Relaxed structures: Cmcm ZrGe2(010) on Fm-3m CaO(100)

4 cells of ZrGe2(010) on 5 of CaO(100), with [100] along [01-3]; the film is strained by +0.7% and −0.5% in the plane and +0.1% along its normal. The learned potential PET-MAD placed the film on the substrate, for up to three pairs of terminations. DFT then relaxed up to 6 Å on each side of the interface, with the rest of the substrate held and the rest of the film rigid, and the same atoms of each slab alone.

The interface (40 Ca, 32 Ge, 40 O and 16 Zr atoms), relaxed in r2SCAN+rVV10:
128
Lattice="3.3892 6.7783 0 -6.7783 3.3892 0 0 0 46.08" pbc="T T F"
Ca -1.694 1.692 6.639
Ca -5.083 5.081 6.639
Ca -1.694 5.081 6.639
Ca 1.696 5.081 6.639
Ca -1.694 8.47 6.639
O -3.39 3.386 6.67
O -0.001 3.386 6.67
O -3.39 6.775 6.67
O -0.001 6.775 6.67
O 3.389 6.775 6.67
O -1.695 1.694 9.015
Ca -6.778 3.388 9.005
Ca -3.389 3.388 9.005
Ca 0.001 3.388 9.005
O -5.085 5.084 9.015
O -1.695 5.084 9.015
O 1.694 5.084 9.015
Ca -3.389 6.777 9.005
Ca 0.001 6.777 9.005
O -1.695 8.473 9.015
O 0 0 11.396
Ca -1.695 1.695 11.396
O -3.389 3.389 11.396
O 0 3.389 11.396
Ca -5.084 5.084 11.396
Ca -1.695 5.084 11.396
Ca 1.695 5.084 11.396
O -3.389 6.778 11.396
O 0 6.778 11.396
Ca -1.695 8.473 11.396
Ca 0 0 13.793
O -1.695 1.695 13.793
Ca -3.389 3.389 13.793
Ca 0 3.389 13.793
O -5.084 5.084 13.793
O -1.695 5.084 13.793
O 1.695 5.084 13.793
Ca -3.389 6.778 13.793
Ca 0 6.778 13.793
O -1.695 8.473 13.793
O 0 0 16.189
Ca -1.695 1.695 16.189
O -3.389 3.389 16.189
O 0 3.389 16.189
Ca -5.084 5.084 16.189
Ca -1.695 5.084 16.189
Ca 1.695 5.084 16.189
O -3.389 6.778 16.189
O 0 6.778 16.189
Ca -1.695 8.473 16.189
Ca 0 0 18.586
O -1.695 1.695 18.586
Ca -3.389 3.389 18.586
Ca 0 3.389 18.586
O -5.084 5.084 18.586
O -1.695 5.084 18.586
O 1.695 5.084 18.586
Ca -3.389 6.778 18.586
Ca 0 6.778 18.586
O -1.695 8.473 18.586
Ca -1.699 1.7 20.967
O -3.412 3.371 20.995
O 0 3.389 20.965
Ca -5.089 5.079 20.967
Ca -1.689 5.089 20.967
Ca 1.7 5.078 20.967
O -3.365 6.796 20.995
O -0.017 6.802 20.995
Ca -1.694 8.473 20.963
O -3.371 10.144 20.995
O -1.724 1.713 23.255
O -5.101 5.052 23.255
O -1.676 5.116 23.255
O 1.726 5.066 23.255
Ca -0.054 0.049 23.382
Ca -3.34 3.445 23.383
Ca 0 3.389 23.353
Ca -3.438 6.723 23.384
Ca 0.056 6.73 23.382
O -1.693 8.473 23.671
Ge -1.69 8.473 25.637
Ge -3.382 5.085 26.329
Ge 1.701 6.779 26.314
Ge 0.007 3.39 26.481
Zr -2.535 2.53 26.889
Zr -5.916 4.238 26.89
Zr -0.849 5.932 26.891
Zr -4.23 7.639 26.891
Ge -4.231 3.385 29.047
Ge -2.533 6.784 29.047
Ge 0.004 7.627 29.039
Ge -3.379 9.322 29.039
Ge -0.839 1.698 29.099
Ge -1.687 4.235 29.097
Ge 0.852 5.083 29.099
Ge -5.077 5.935 29.097
Zr 0.007 3.39 31.268
Zr -3.382 5.085 31.268
Zr 1.701 6.779 31.268
Zr -1.688 8.474 31.268
Ge -2.534 2.542 31.998
Ge -5.924 4.237 31.998
Ge -0.84 5.932 31.998
Ge -4.229 7.626 31.998
Ge -0.839 1.697 33.74
Ge -4.228 3.392 33.74
Ge 0.856 5.086 33.74
Ge -2.534 6.781 33.74
Zr -1.686 4.24 34.469
Zr -5.075 5.934 34.469
Zr 0.008 7.629 34.469
Zr -3.381 9.323 34.469
Ge -2.531 2.545 36.667
Ge 0.011 3.39 36.67
Ge -5.92 4.24 36.667
Ge -3.379 5.085 36.67
Ge -0.837 5.934 36.667
Ge 1.705 6.78 36.67
Ge -4.226 7.629 36.667
Ge -1.684 8.474 36.67
Zr -0.843 1.696 38.825
Zr -4.232 3.391 38.825
Zr 0.851 5.085 38.825
Zr -2.538 6.78 38.825
Ge -1.689 4.239 39.482
Ge -5.079 5.934 39.482
Ge 0.005 7.628 39.482
Ge -3.384 9.323 39.482

The strained slab of Cmcm ZrGe2(010) alone (32 Ge and 16 Zr atoms), relaxed in r2SCAN+rVV10:
48
Lattice="3.3892 6.7783 0 -6.7783 3.3892 0 0 0 26.88" pbc="T T F"
Ge 0.006 3.391 6.981
Ge -3.384 5.085 6.981
Ge 1.7 6.78 6.978
Ge -1.689 8.474 6.978
Zr -2.537 2.542 7.567
Zr -5.926 4.237 7.567
Zr -0.841 5.933 7.567
Zr -4.23 7.628 7.567
Ge -1.687 4.238 9.749
Ge -5.077 5.933 9.749
Ge 0.007 7.627 9.745
Ge -3.382 9.322 9.745
Ge -0.84 1.696 9.753
Ge -4.229 3.39 9.753
Ge 0.855 5.085 9.753
Ge -2.535 6.78 9.753
Zr 0.006 3.391 11.944
Zr -3.383 5.085 11.944
Zr 1.701 6.78 11.944
Zr -1.688 8.475 11.944
Ge -2.535 2.543 12.674
Ge -5.924 4.237 12.674
Ge -0.841 5.932 12.674
Ge -4.23 7.627 12.674
Ge -0.84 1.698 14.416
Ge -4.229 3.392 14.416
Ge 0.855 5.087 14.416
Ge -2.534 6.782 14.416
Zr -1.687 4.24 15.145
Zr -5.076 5.935 15.145
Zr 0.008 7.629 15.145
Zr -3.381 9.324 15.145
Ge -2.532 2.546 17.343
Ge 0.01 3.391 17.346
Ge -5.921 4.24 17.343
Ge -3.379 5.085 17.346
Ge -0.837 5.935 17.343
Ge 1.705 6.78 17.346
Ge -4.226 7.63 17.343
Ge -1.685 8.475 17.346
Zr -0.844 1.697 19.501
Zr -4.233 3.391 19.501
Zr 0.851 5.086 19.501
Zr -2.539 6.78 19.501
Ge -1.69 4.239 20.158
Ge -5.079 5.934 20.158
Ge 0.004 7.629 20.158
Ge -3.385 9.323 20.158

The interface (40 Ca, 32 Ge, 40 O and 16 Zr atoms), relaxed in r2SCAN+rVV10:
128
Lattice="3.3892 6.7783 0 -6.7783 3.3892 0 0 0 46.08" pbc="T T F"
Ca -1.694 1.692 6.898
O -3.39 3.386 6.929
O -0.001 3.386 6.929
Ca -5.083 5.081 6.898
Ca -1.694 5.081 6.898
Ca 1.696 5.081 6.898
O -3.39 6.775 6.929
O -0.001 6.775 6.929
O 3.389 6.775 6.929
Ca -1.694 8.47 6.898
O -1.695 1.694 9.274
Ca -6.778 3.388 9.263
Ca -3.389 3.388 9.263
Ca 0.001 3.388 9.263
O -5.085 5.084 9.274
O -1.695 5.084 9.274
O 1.694 5.084 9.274
Ca -3.389 6.777 9.263
Ca 0.001 6.777 9.263
O -1.695 8.473 9.274
O 0 0 11.655
Ca -1.695 1.695 11.655
O -3.389 3.389 11.655
O 0 3.389 11.655
Ca -5.084 5.084 11.655
Ca -1.695 5.084 11.655
Ca 1.695 5.084 11.655
O -3.389 6.778 11.655
O 0 6.778 11.655
Ca -1.695 8.473 11.655
Ca 0 0 14.052
O -1.695 1.695 14.052
Ca -3.389 3.389 14.052
Ca 0 3.389 14.052
O -5.084 5.084 14.052
O -1.695 5.084 14.052
O 1.695 5.084 14.052
Ca -3.389 6.778 14.052
Ca 0 6.778 14.052
O -1.695 8.473 14.052
O 0 0 16.448
Ca -1.695 1.695 16.448
O -3.389 3.389 16.448
O 0 3.389 16.448
Ca -5.084 5.084 16.448
Ca -1.695 5.084 16.448
Ca 1.695 5.084 16.448
O -3.389 6.778 16.448
O 0 6.778 16.448
Ca -1.695 8.473 16.448
Ca 0 0 18.845
O -1.695 1.695 18.845
Ca -3.389 3.389 18.845
Ca 0 3.389 18.845
O -5.084 5.084 18.845
O -1.695 5.084 18.845
O 1.695 5.084 18.845
Ca -3.389 6.778 18.845
Ca 0 6.778 18.845
O -1.695 8.473 18.845
O -0.023 0.039 21.221
Ca -1.725 1.705 21.245
O -3.367 3.401 21.236
Ca -5.053 5.099 21.231
Ca 1.696 5.082 21.217
O -3.358 6.784 21.241
O -0.015 6.773 21.222
Ca -1.698 8.507 21.22
O -0.009 3.374 21.256
Ca -1.691 5.059 21.252
O 1.723 5.123 23.489
O -5.018 5.165 23.538
O -1.753 8.569 23.507
Ca -0.004 0.077 23.553
Ca 0.043 3.308 23.644
Ca -3.311 6.832 23.634
Ca -0.094 6.779 23.557
O -1.83 1.626 23.738
Ca -3.411 3.424 23.724
O -1.584 4.996 23.721
Ge 1.693 5.296 25.54
Zr 0.955 7.922 26.348
Zr -0.899 4.632 26.404
Zr -2.598 9.558 26.635
Ge -3.422 3.678 26.705
Zr -4.293 6.262 26.683
Ge -1.675 7.101 26.816
Ge -0.013 2.021 26.922
Ge 0.117 6.202 28.476
Ge -1.752 2.881 28.644
Ge -3.477 7.978 28.645
Ge -5.072 4.521 28.777
Zr 0.794 3.675 29.484
Zr -2.502 5.445 29.47
Zr 2.53 7.148 29.501
Zr -0.856 8.729 29.465
Ge -0.01 2.014 31.658
Ge -3.4 3.709 31.658
Ge -0.858 4.555 31.662
Ge 1.684 5.403 31.658
Ge -4.247 6.25 31.662
Ge -1.705 7.098 31.658
Ge 0.836 7.944 31.662
Ge -2.553 9.639 31.662
Zr -1.707 2.861 33.846
Zr -5.096 4.555 33.846
Zr -0.013 6.25 33.846
Zr -3.402 7.944 33.846
Ge 0.835 3.707 34.576
Ge -2.554 5.402 34.576
Ge 2.53 7.096 34.576
Ge -0.859 8.791 34.576
Ge -0.862 4.553 36.423
Ge -4.251 6.248 36.423
Ge 0.833 7.942 36.423
Ge -2.556 9.637 36.423
Zr -0.014 2.013 36.916
Zr -3.403 3.707 36.916
Zr 1.68 5.402 36.916
Zr -1.709 7.096 36.916
Ge -1.708 2.865 39.217
Ge 0.839 3.711 39.206
Ge -5.097 4.56 39.217
Ge -2.55 5.405 39.206
Ge -0.013 6.254 39.217
Ge 2.533 7.1 39.206
Ge -3.403 7.949 39.217
Ge -0.856 8.794 39.206

The strained slab of Cmcm ZrGe2(010) alone (32 Ge and 16 Zr atoms), relaxed in r2SCAN+rVV10:
48
Lattice="3.3892 6.7783 0 -6.7783 3.3892 0 0 0 25.92" pbc="T T F"
Ge 0.006 2.108 6.541
Ge -3.383 3.802 6.541
Ge 1.7 5.497 6.541
Ge -1.689 7.191 6.541
Zr -0.842 4.65 6.631
Zr -4.231 6.344 6.631
Zr 0.853 8.039 6.631
Zr -2.536 9.733 6.631
Ge -1.691 2.956 8.711
Ge -5.08 4.651 8.711
Ge 0.004 6.345 8.711
Ge -3.386 8.04 8.711
Zr 0.851 3.803 9.53
Zr -2.538 5.498 9.53
Zr 2.546 7.192 9.53
Zr -0.844 8.887 9.53
Ge 0.004 2.11 11.72
Ge -3.385 3.804 11.72
Ge -0.843 4.65 11.725
Ge 1.699 5.499 11.72
Ge -4.233 6.345 11.725
Ge -1.69 7.193 11.72
Ge 0.851 8.039 11.725
Ge -2.538 9.734 11.725
Zr -1.693 2.956 13.908
Zr -5.082 4.65 13.908
Zr 0.002 6.345 13.908
Zr -3.387 8.039 13.908
Ge 0.85 3.803 14.639
Ge -2.539 5.497 14.639
Ge 2.545 7.192 14.639
Ge -0.845 8.886 14.639
Ge -0.847 4.648 16.486
Ge -4.236 6.343 16.486
Ge 0.848 8.037 16.486
Ge -2.542 9.732 16.486
Zr 0 2.108 16.978
Zr -3.389 3.802 16.978
Zr 1.695 5.497 16.978
Zr -1.694 7.191 16.978
Ge -1.693 2.96 19.28
Ge 0.854 3.806 19.269
Ge -5.082 4.655 19.28
Ge -2.536 5.5 19.269
Ge 0.001 6.349 19.28
Ge 2.548 7.195 19.269
Ge -3.388 8.044 19.28
Ge -0.841 8.89 19.269

The interface (40 Ca, 32 Ge, 40 O and 16 Zr atoms), relaxed in r2SCAN+rVV10:
128
Lattice="3.3892 6.7783 0 -6.7783 3.3892 0 0 0 46.08" pbc="T T F"
Ca -1.694 1.692 6.803
O -3.39 3.386 6.834
O -0.001 3.386 6.834
Ca -5.083 5.081 6.803
Ca -1.694 5.081 6.803
Ca 1.696 5.081 6.803
O -3.39 6.775 6.834
O -0.001 6.775 6.834
O 3.389 6.775 6.834
Ca -1.694 8.47 6.803
O -1.695 1.694 9.179
Ca -6.778 3.388 9.169
Ca -3.389 3.388 9.169
Ca 0.001 3.388 9.169
O -5.085 5.084 9.179
O -1.695 5.084 9.179
O 1.694 5.084 9.179
Ca -3.389 6.777 9.169
Ca 0.001 6.777 9.169
O -1.695 8.473 9.179
O 0 0 11.561
Ca -1.695 1.695 11.561
O -3.389 3.389 11.561
O 0 3.389 11.561
Ca -5.084 5.084 11.561
Ca -1.695 5.084 11.561
Ca 1.695 5.084 11.561
O -3.389 6.778 11.561
O 0 6.778 11.561
Ca -1.695 8.473 11.561
Ca 0 0 13.958
O -1.695 1.695 13.958
Ca -3.389 3.389 13.958
Ca 0 3.389 13.958
O -5.084 5.084 13.958
O -1.695 5.084 13.958
O 1.695 5.084 13.958
Ca -3.389 6.778 13.958
Ca 0 6.778 13.958
O -1.695 8.473 13.958
O 0 0 16.354
Ca -1.695 1.695 16.354
O -3.389 3.389 16.354
O 0 3.389 16.354
Ca -5.084 5.084 16.354
Ca -1.695 5.084 16.354
Ca 1.695 5.084 16.354
O -3.389 6.778 16.354
O 0 6.778 16.354
Ca -1.695 8.473 16.354
Ca 0 0 18.751
O -1.695 1.695 18.751
Ca -3.389 3.389 18.751
Ca 0 3.389 18.751
O -5.084 5.084 18.751
O -1.695 5.084 18.751
O 1.695 5.084 18.751
Ca -3.389 6.778 18.751
Ca 0 6.778 18.751
O -1.695 8.473 18.751
O 0.001 0.018 21.126
Ca -1.687 1.722 21.132
Ca -5.077 5.095 21.135
Ca -1.694 5.101 21.11
Ca 1.689 5.105 21.13
Ca -1.699 8.486 21.133
O -3.363 3.434 21.169
O -0.023 3.433 21.166
O -3.364 6.771 21.168
O -0.024 6.773 21.163
O -1.688 1.755 23.402
O -5.064 5.109 23.408
O 1.676 5.123 23.4
O -1.697 8.488 23.405
Ca 0 0.028 23.529
Ca 0.072 3.327 23.576
Ca -3.475 3.35 23.581
Ca -3.467 6.904 23.57
Ca 0.096 6.888 23.554
O -1.685 5.151 23.948
Ge -1.679 5.23 25.808
Ge 0.003 0.255 26.709
Ge -0.883 2.832 26.742
Ge 1.714 3.667 26.737
Ge -4.123 4.49 26.734
Ge 0.753 6.225 26.732
Ge -2.461 7.841 26.676
Ge -3.375 1.961 26.882
Zr 0.884 2.005 29.007
Zr 2.538 5.34 29.008
Zr -2.555 3.602 29.148
Zr -0.795 7.126 29.149
Ge -0.013 4.533 29.53
Ge -3.336 6.2 29.476
Ge -1.639 1.112 29.658
Ge -5.105 2.841 29.652
Ge 0.016 0.284 31.424
Ge -3.374 1.978 31.424
Ge 1.71 3.673 31.424
Ge -1.679 5.367 31.424
Zr -0.832 2.826 32.153
Zr -4.221 4.521 32.153
Zr 0.863 6.215 32.153
Zr -2.526 7.91 32.153
Ge -1.678 1.13 34.335
Ge 0.863 1.976 34.34
Ge -5.067 2.825 34.335
Ge -2.526 3.671 34.34
Ge 0.016 4.52 34.335
Ge 2.558 5.366 34.34
Ge -3.373 6.214 34.335
Ge -0.831 7.06 34.34
Zr 0.012 0.281 36.496
Zr -3.377 1.976 36.496
Zr 1.707 3.67 36.496
Zr -1.682 5.365 36.496
Ge -0.834 2.825 37.295
Ge -4.223 4.519 37.295
Ge 0.86 6.214 37.295
Ge -2.529 7.908 37.295
Zr -1.681 1.129 39.329
Zr -5.07 2.824 39.329
Zr 0.014 4.519 39.329
Zr -3.375 6.213 39.329
Ge 0.863 1.975 39.418
Ge -2.527 3.669 39.418
Ge 2.557 5.364 39.418
Ge -0.832 7.058 39.418

The strained slab of Cmcm ZrGe2(010) alone (32 Ge and 16 Zr atoms), relaxed in r2SCAN+rVV10:
48
Lattice="3.3892 6.7783 0 -6.7783 3.3892 0 0 0 25.92" pbc="T T F"
Ge -0.815 3.069 6.428
Ge -4.204 4.764 6.428
Ge 0.88 6.459 6.428
Ge -2.51 8.153 6.428
Ge 0.033 0.527 6.69
Ge -3.356 2.222 6.69
Ge 1.728 3.917 6.69
Ge -1.661 5.611 6.69
Zr 0.881 2.221 8.965
Zr -2.508 3.916 8.965
Zr 2.575 5.611 8.965
Zr -0.814 7.305 8.965
Ge -1.661 1.374 9.428
Ge -5.05 3.069 9.428
Ge 0.034 4.763 9.428
Ge -3.356 6.458 9.428
Ge 0.034 0.527 11.284
Ge -3.356 2.221 11.284
Ge 1.728 3.916 11.284
Ge -1.661 5.611 11.284
Zr -0.814 3.069 12.013
Zr -4.203 4.764 12.013
Zr 0.881 6.458 12.013
Zr -2.508 8.153 12.013
Ge -1.66 1.373 14.195
Ge 0.881 2.22 14.2
Ge -5.05 3.068 14.195
Ge -2.508 3.914 14.2
Ge 0.034 4.763 14.195
Ge 2.576 5.609 14.2
Ge -3.355 6.457 14.195
Ge -0.813 7.303 14.2
Zr 0.03 0.524 16.356
Zr -3.359 2.219 16.356
Zr 1.725 3.913 16.356
Zr -1.664 5.608 16.356
Ge -0.816 3.067 17.155
Ge -4.206 4.762 17.155
Ge 0.878 6.457 17.155
Ge -2.511 8.151 17.155
Zr -1.663 1.372 19.189
Zr -5.052 3.067 19.189
Zr 0.032 4.762 19.189
Zr -3.357 6.456 19.189
Ge 0.881 2.218 19.278
Ge -2.509 3.912 19.278
Ge 2.575 5.607 19.278
Ge -0.814 7.301 19.278
